Relaxed crystal structures

Y5ZrN4 (C2/m), relaxed in r2SCAN:
{"group": "C2/m", "cell": {"a": 14.958, "b": 3.427, "c": 6.993, "beta": 103.24}, "sites": [["Y", "2a", 0, 0, 0], ["Y", "4i", 0.3352, 0, 0.6525], ["Y", "4i", 0.3402, 0, 0.1891], ["Zr", "2c", 0, 0, 0.5], ["N", "4i", 0.1612, 0, 0.5804], ["N", "4i", 0.5003, 0, 0.2653]]}

Y5HfN4 (C2/m), relaxed in r2SCAN:
{"group": "C2/m", "cell": {"a": 14.907, "b": 3.414, "c": 6.984, "beta": 103.23}, "sites": [["Y", "2a", 0, 0, 0], ["Y", "4i", 0.335, 0, 0.6532], ["Y", "4i", 0.3402, 0, 0.1885], ["Hf", "2c", 0, 0, 0.5], ["N", "4i", 0.1588, 0, 0.5792], ["N", "4i", 0.5005, 0, 0.2722]]}

Sc5TiN4 (C2/m), relaxed in r2SCAN:
{"group": "C2/m", "cell": {"a": 13.726, "b": 3.158, "c": 6.387, "beta": 103.5}, "sites": [["Sc", "2a", 0, 0, 0], ["Sc", "4i", 0.3351, 0, 0.6508], ["Sc", "4i", 0.3397, 0, 0.1868], ["Ti", "2c", 0, 0, 0.5], ["N", "4i", 0.1647, 0, 0.5843], ["N", "4i", 0.5003, 0, 0.2568]]}

Y5ThN4 (C2/m), relaxed in r2SCAN:
{"group": "C2/m", "cell": {"a": 15.375, "b": 3.526, "c": 7.164, "beta": 103.08}, "sites": [["Y", "2a", 0, 0, 0], ["Y", "4i", 0.3323, 0, 0.6498], ["Y", "4i", 0.3366, 0, 0.1873], ["Th", "2c", 0, 0, 0.5], ["N", "4i", 0.1705, 0, 0.5861], ["N", "4i", 0.498, 0, 0.2421]]}

Y5TiN4 (C2/m), relaxed in r2SCAN:
{"group": "C2/m", "cell": {"a": 14.795, "b": 3.387, "c": 6.932, "beta": 103.32}, "sites": [["Y", "2a", 0, 0, 0], ["Y", "4i", 0.3377, 0, 0.6525], ["Y", "4i", 0.3428, 0, 0.1924], ["Ti", "2c", 0, 0, 0.5], ["N", "4i", 0.1578, 0, 0.5779], ["N", "4i", 0.5007, 0, 0.2718]]}
